Relaxed structures: R-3m KHoS2(10-14) on P21/m In6S7(100)

2 cells of KHoS2(10-14) on 1 of In6S7(100), with [1-210] along [010]; the film is strained by −0.1% and −2.9% in the plane and +0.7% along its normal. The learned potential PET-MAD placed the film on the substrate, for up to three pairs of terminations. DFT then relaxed up to 6 Å on each side of the interface, with the rest of the substrate held and the rest of the film rigid, and the same atoms of each slab alone.

The interface (14 Ho, 36 In, 14 K and 70 S atoms), relaxed in r2SCAN+rVV10:
134
Lattice="3.8858 0 0 0 17.2124 0 0 0 60.48" pbc="T T F"
In 1.604 8.182 6.864
S 2.642 5.654 7.102
S 2.95 14.439 7.546
In 0.734 5.016 8.59
In 2.924 12.444 8.796
S 2.963 9.79 8.923
S 1.01 0.207 9.301
In 2.95 15.823 9.645
S 3.119 3.475 9.918
S 0.984 12.449 10.36
S 1.001 6.647 10.466
In 1.03 9.939 10.658
In 0.937 1.861 11.233
In 2.936 5.43 11.752
In 2.915 14.412 12.1
S 2.914 0.894 12.557
S 0.971 4.009 13.025
S 2.914 11.964 12.988
In 0.971 8.779 13.147
S 2.914 7.221 13.676
S 0.971 14.934 13.708
In 2.914 2.609 14.434
In 0.971 12.507 14.687
S 0.971 9.977 15.473
S 0.971 1.334 15.654
In 2.914 16.22 15.704
S 2.914 4.317 16.306
In 0.971 6.644 16.256
S 2.914 12.887 16.487
In 2.914 10.357 17.273
In 0.971 3.042 17.525
S 2.914 7.931 18.251
S 0.971 15.643 18.283
In 2.914 14.085 18.813
S 2.914 1.643 18.935
S 0.971 10.9 18.972
S 0.971 4.757 19.403
In 0.971 8.52 19.849
In 0.971 0.131 20.242
In 2.914 3.636 20.65
In 2.914 12.46 21.044
S 2.914 16.223 21.49
S 2.914 10.08 21.921
S 0.971 2.125 21.958
In 0.971 6.895 22.08
S 2.914 5.337 22.61
S 0.971 13.05 22.642
In 2.914 0.725 23.367
In 0.971 10.623 23.62
S 0.971 8.093 24.406
In 2.914 14.336 24.637
S 0.971 16.663 24.587
S 2.914 2.433 25.239
In 0.971 4.76 25.189
S 2.914 11.003 25.42
In 2.914 8.473 26.206
In 0.971 1.159 26.458
S 2.914 6.047 27.184
S 0.971 13.759 27.216
In 2.914 12.201 27.746
S 0.971 9.016 27.905
S 2.914 16.972 27.868
S 0.96 2.886 28.317
In 0.99 6.602 28.798
In 0.892 15.42 29.223
In 2.897 1.779 29.551
In 2.918 10.418 29.835
S 2.831 14.335 30.423
S 3.035 8.088 30.698
S 0.903 0.258 30.972
In 0.956 4.907 30.975
S 0.975 10.9 31.543
S 2.881 3.337 31.576
In 1.341 8.466 32.5
In 2.808 16.337 32.489
In 2.788 12.736 32.84
S 0.529 6.188 33.078
S 0.859 14.819 33.223
K 0.749 3.017 34.409
S 2.733 0.334 34.85
S 2.471 8.875 34.847
Ho 0.608 6.928 35.626
K 0.71 11.477 35.551
Ho 0.768 15.754 35.734
S 2.562 5.135 35.981
S 2.704 13.925 36.03
S 0.652 7.301 38.329
K 2.634 1.216 38.434
S 0.716 15.956 38.435
Ho 2.602 5.364 38.646
K 2.612 9.699 38.605
Ho 2.653 14.027 38.677
S 0.701 12.123 38.833
S 0.667 3.525 38.879
S 2.627 5.464 41.382
S 2.627 14.07 41.382
Ho 0.684 3.55 41.583
K 0.684 7.853 41.583
Ho 0.684 12.156 41.583
K 0.684 16.459 41.583
S 2.626 1.634 41.786
S 2.626 10.241 41.786
S 0.684 3.609 44.326
S 0.684 12.215 44.326
Ho 2.626 1.695 44.526
K 2.627 5.998 44.526
Ho 2.626 10.301 44.526
K 2.627 14.604 44.526
S 0.683 8.385 44.73
S 0.683 16.992 44.73
S 2.627 1.754 47.269
S 2.627 10.36 47.269
K 0.684 4.143 47.47
Ho 0.684 8.446 47.47
K 0.684 12.749 47.47
Ho 0.684 17.052 47.47
S 2.626 6.53 47.673
S 2.626 15.136 47.673
S 0.685 8.456 50.257
S 0.685 17.062 50.257
K 2.629 2.222 50.448
Ho 2.627 6.583 50.447
K 2.629 10.829 50.448
Ho 2.627 15.19 50.447
S 0.683 4.65 50.523
S 0.683 13.257 50.523
Ho 0.684 4.545 53.177
S 2.629 6.479 53.21
Ho 0.684 13.151 53.177
S 2.629 15.085 53.21
K 0.689 0.329 53.573
S 2.628 2.779 53.576
K 0.689 8.935 53.573
S 2.628 11.385 53.576

The strained slab of R-3m KHoS2(10-14) alone (14 Ho, 14 K and 28 S atoms), relaxed in r2SCAN+rVV10:
56
Lattice="3.8858 0 0 0 17.2124 0 0 0 32" pbc="T T F"
S 2.616 0.522 6.982
K 0.675 3.001 6.965
S 2.617 9.128 6.982
K 0.675 11.607 6.968
S 2.617 5.464 7.355
Ho 0.673 7.376 7.398
S 2.617 14.07 7.355
Ho 0.673 15.983 7.398
S 0.673 7.275 10.016
S 0.673 15.882 10.016
K 2.616 1.113 10.102
Ho 2.616 5.355 10.105
K 2.616 9.72 10.103
Ho 2.616 13.962 10.105
S 0.673 3.498 10.29
S 0.673 12.105 10.291
S 2.616 5.418 12.859
S 2.616 14.024 12.859
Ho 0.672 3.504 13.059
K 0.672 7.807 13.06
Ho 0.672 12.11 13.059
K 0.672 16.413 13.06
S 2.614 1.589 13.263
S 2.614 10.195 13.263
S 0.673 3.563 15.803
S 0.673 12.169 15.803
Ho 2.615 1.649 16.003
K 2.615 5.952 16.003
Ho 2.615 10.255 16.003
K 2.615 14.558 16.003
S 0.671 8.34 16.207
S 0.671 16.946 16.207
S 2.616 1.708 18.746
S 2.616 10.314 18.746
K 0.672 4.097 18.947
Ho 0.672 8.4 18.947
K 0.672 12.703 18.947
Ho 0.672 17.006 18.947
S 2.614 6.485 19.15
S 2.614 15.091 19.15
S 0.673 8.41 21.734
S 0.673 17.017 21.734
K 2.617 2.177 21.925
Ho 2.615 6.538 21.924
K 2.617 10.783 21.925
Ho 2.615 15.144 21.924
S 0.672 4.605 22
S 0.672 13.211 22
Ho 0.672 4.5 24.654
S 2.617 6.433 24.687
Ho 0.672 13.106 24.654
S 2.617 15.039 24.687
K 0.678 0.283 25.05
S 2.617 2.733 25.053
K 0.678 8.889 25.05
S 2.617 11.339 25.053

The interface (14 Ho, 36 In, 14 K and 70 S atoms), relaxed in r2SCAN+rVV10:
134
Lattice="3.8858 0 0 0 17.2124 0 0 0 60.48" pbc="T T F"
S 2.257 5.088 6.718
In 2.748 1.835 7.229
S 2.956 14.369 7.335
In 0.33 5.202 8.19
In 2.922 12.339 8.592
S 2.922 9.79 8.731
S 1.029 0.164 9.097
In 2.953 15.68 9.433
S 3.18 3.328 9.707
S 0.859 6.584 10.195
S 0.981 12.489 10.17
In 0.978 9.935 10.4
In 0.981 1.917 11.053
In 2.839 5.446 11.535
In 2.917 14.372 11.909
S 2.914 0.894 12.335
S 0.971 4.009 12.803
S 2.914 11.964 12.766
In 0.971 8.779 12.925
S 2.914 7.221 13.455
S 0.971 14.934 13.487
In 2.914 2.609 14.213
In 0.971 12.507 14.465
S 0.971 9.977 15.251
S 0.971 1.334 15.432
In 2.914 16.22 15.482
In 0.971 6.644 16.034
S 2.914 4.317 16.084
S 2.914 12.887 16.265
In 2.914 10.357 17.051
In 0.971 3.042 17.304
S 2.914 7.931 18.029
S 0.971 15.643 18.061
In 2.914 14.085 18.591
S 2.914 1.643 18.713
S 0.971 10.9 18.75
S 0.971 4.757 19.181
In 0.971 8.52 19.627
In 0.971 0.131 20.021
In 2.914 3.636 20.429
In 2.914 12.46 20.822
S 2.914 16.223 21.268
S 0.971 2.125 21.736
S 2.914 10.08 21.699
In 0.971 6.895 21.858
S 2.914 5.337 22.388
S 0.971 13.05 22.42
In 2.914 0.725 23.146
In 0.971 10.623 23.398
S 0.971 8.093 24.184
In 2.914 14.336 24.415
S 0.971 16.663 24.365
S 2.914 2.433 25.017
In 0.971 4.76 24.967
S 2.914 11.003 25.198
In 2.914 8.473 25.984
In 0.971 1.159 26.237
S 2.914 6.047 26.963
S 0.971 13.759 26.995
In 2.914 12.201 27.524
S 2.914 16.972 27.647
S 0.971 9.016 27.683
S 1.061 2.878 28.111
In 0.969 6.665 28.557
In 0.993 15.502 28.849
In 3.009 1.871 29.367
In 2.832 10.965 30.05
S 2.942 14.312 30.066
S 0.686 0.309 30.747
S 2.766 8.514 30.657
In 1.055 5.267 30.949
S 2.998 3.591 31.309
S 0.891 11.37 31.68
In 3.415 15.657 32.057
In 0.696 8.803 32.36
In 0.909 1.844 33.132
S 1.412 6.487 33.067
S 1.489 15.15 33.424
S 3.639 9.293 34.811
K 1.646 12.084 34.781
S 3.499 0.807 35.512
Ho 1.65 7.428 35.606
K 1.664 3.358 35.949
Ho 1.568 16.164 35.997
S 3.58 5.667 36.098
S 3.518 14.292 36.136
S 1.625 7.755 38.382
K 3.56 10.185 38.535
S 1.595 16.289 38.652
K 3.55 1.512 38.78
Ho 3.565 5.87 38.767
Ho 3.542 14.354 38.813
S 1.618 3.964 38.993
S 1.603 12.506 39.003
S 3.553 5.877 41.52
S 3.553 14.483 41.52
Ho 1.609 3.963 41.721
K 1.609 8.266 41.721
Ho 1.609 12.569 41.721
K 1.609 16.872 41.721
S 3.551 2.047 41.924
S 3.551 10.653 41.924
S 1.61 4.022 44.464
S 1.61 12.628 44.464
Ho 3.552 2.108 44.664
K 3.552 6.411 44.664
Ho 3.552 10.714 44.664
K 3.552 15.017 44.664
S 1.608 0.192 44.868
S 1.608 8.798 44.868
S 3.553 2.167 47.407
S 3.553 10.773 47.407
Ho 1.609 0.253 47.608
K 1.609 4.556 47.608
Ho 1.609 8.859 47.608
K 1.609 13.162 47.608
S 3.551 6.943 47.812
S 3.551 15.55 47.812
S 1.61 0.263 50.396
S 1.61 8.869 50.396
K 3.554 2.635 50.586
Ho 3.552 6.997 50.586
K 3.554 11.242 50.586
Ho 3.552 15.603 50.586
S 1.609 5.063 50.662
S 1.609 13.669 50.662
Ho 1.609 4.958 53.315
S 3.554 6.892 53.348
Ho 1.609 13.564 53.315
S 3.554 15.498 53.348
K 1.615 0.742 53.711
S 3.554 3.192 53.714
K 1.615 9.348 53.711
S 3.554 11.798 53.714

The interface (14 Ho, 36 In, 14 K and 70 S atoms), relaxed in r2SCAN+rVV10:
134
Lattice="3.8858 0 0 0 17.2124 0 0 0 61.44" pbc="T T F"
S 0.864 11.903 6.755
S 2.322 5.773 7.014
In 0.778 9.01 7.064
In 2.818 12.104 8.336
In 0.373 5.335 8.406
S 1.019 0.325 9.323
S 2.854 9.769 9.424
S 3.065 3.527 9.945
S 0.969 12.912 10.123
In 2.962 16.423 10.428
S 0.85 6.712 10.484
In 0.907 10.511 10.979
In 0.986 2.16 11.194
In 2.806 5.522 11.657
In 2.893 14.264 12.063
S 2.914 0.894 12.539
S 0.971 4.009 13.007
S 2.914 11.964 12.97
In 0.971 8.779 13.129
S 2.914 7.221 13.659
S 0.971 14.934 13.691
In 2.914 2.609 14.416
In 0.971 12.507 14.669
S 0.971 9.977 15.455
S 0.971 1.334 15.636
In 2.914 16.22 15.686
In 0.971 6.644 16.238
S 2.914 4.317 16.288
S 2.914 12.887 16.469
In 2.914 10.357 17.255
In 0.971 3.042 17.507
S 2.914 7.931 18.233
S 0.971 15.643 18.265
In 2.914 14.085 18.795
S 2.914 1.643 18.917
S 0.971 10.9 18.954
S 0.971 4.757 19.385
In 0.971 8.52 19.831
In 0.971 0.131 20.224
In 2.914 3.636 20.632
In 2.914 12.46 21.026
S 2.914 16.223 21.472
S 0.971 2.125 21.94
S 2.914 10.08 21.903
In 0.971 6.895 22.062
S 2.914 5.337 22.592
S 0.971 13.05 22.624
In 2.914 0.725 23.35
In 0.971 10.623 23.602
S 0.971 8.093 24.388
In 2.914 14.336 24.619
S 0.971 16.663 24.569
S 2.914 2.433 25.221
In 0.971 4.76 25.171
S 2.914 11.003 25.402
In 2.914 8.473 26.188
In 0.971 1.159 26.44
S 2.914 6.047 27.166
S 0.971 13.759 27.198
In 2.914 12.201 27.728
S 0.971 9.016 27.887
S 2.914 16.972 27.85
S 0.991 2.747 28.485
In 1.002 6.707 28.825
In 1.05 15.422 29.161
In 2.914 1.537 29.766
In 2.975 10.491 29.893
S 3.006 14.201 30.332
In 0.933 4.547 30.503
S 2.9 8.057 30.761
S 0.815 0.119 30.954
S 1.037 11.198 31.407
S 2.878 3.4 31.613
In 3.513 15.476 32.416
In 1.093 8.926 32.503
S 1.569 15.223 33.861
In 2.826 12.093 33.973
S 3.065 8.918 34.113
K 3.191 5.774 36.283
S 1.236 11.79 36.267
S 1.259 3.356 36.55
K 3.249 14.564 36.592
Ho 3.184 9.898 36.837
Ho 3.203 1.62 37.015
S 1.238 8.102 37.048
S 1.263 16.941 37.033
S 3.193 10.116 39.499
S 3.202 1.535 39.638
K 1.257 12.542 39.637
K 1.256 3.991 39.676
Ho 1.26 16.829 39.736
Ho 1.251 8.188 39.753
S 3.196 6.35 39.928
S 3.202 14.943 39.887
S 1.256 8.274 42.466
S 1.256 16.881 42.466
K 3.198 2.057 42.666
Ho 3.198 6.36 42.666
K 3.198 10.663 42.666
Ho 3.198 14.967 42.666
S 1.254 4.445 42.87
S 1.254 13.051 42.87
S 3.199 6.419 45.41
S 3.199 15.025 45.41
K 1.255 0.202 45.61
Ho 1.255 4.505 45.61
K 1.255 8.808 45.61
Ho 1.255 13.111 45.61
S 3.197 2.59 45.814
S 3.197 11.196 45.814
S 1.256 4.564 48.353
S 1.256 13.17 48.353
Ho 3.198 2.65 48.553
K 3.198 6.953 48.554
Ho 3.198 11.256 48.553
K 3.198 15.559 48.554
S 1.254 0.735 48.757
S 1.254 9.341 48.757
S 3.199 2.66 51.341
S 3.199 11.267 51.341
Ho 1.255 0.788 51.531
K 1.258 5.033 51.532
Ho 1.255 9.394 51.531
K 1.258 13.639 51.532
S 3.198 7.461 51.607
S 3.198 16.067 51.607
S 1.258 0.683 54.294
Ho 3.198 7.356 54.261
S 1.258 9.289 54.294
Ho 3.198 15.962 54.261
K 3.204 3.139 54.657
S 1.257 5.59 54.66
K 3.204 11.745 54.657
S 1.257 14.196 54.66
